Relaxed crystal structures

LiB3O5 (P21), relaxed in PBE:
{"group": "P2_1", "cell": {"a": 6.935, "b": 4.256, "c": 4.91, "beta": 111.79}, "sites": [["B", "2a", 0.0019, 0.408, 0.124], ["B", "2a", 0.3968, 0.4512, 0.3694], ["B", "2a", 0.6076, 0.4523, 0.9718], ["Li", "2a", 0.1683, 0.4304, 0.7058], ["O", "2a", 0.9956, 0.5704, 0.8683], ["O", "2a", 0.2004, 0.5118, 0.3645], ["O", "2a", 0.8053, 0.5091, 0.1747], ["O", "2a", 0.4475, 0.6032, 0.0962], ["O", "2a", 0.5504, 0.6037, 0.6538]]}
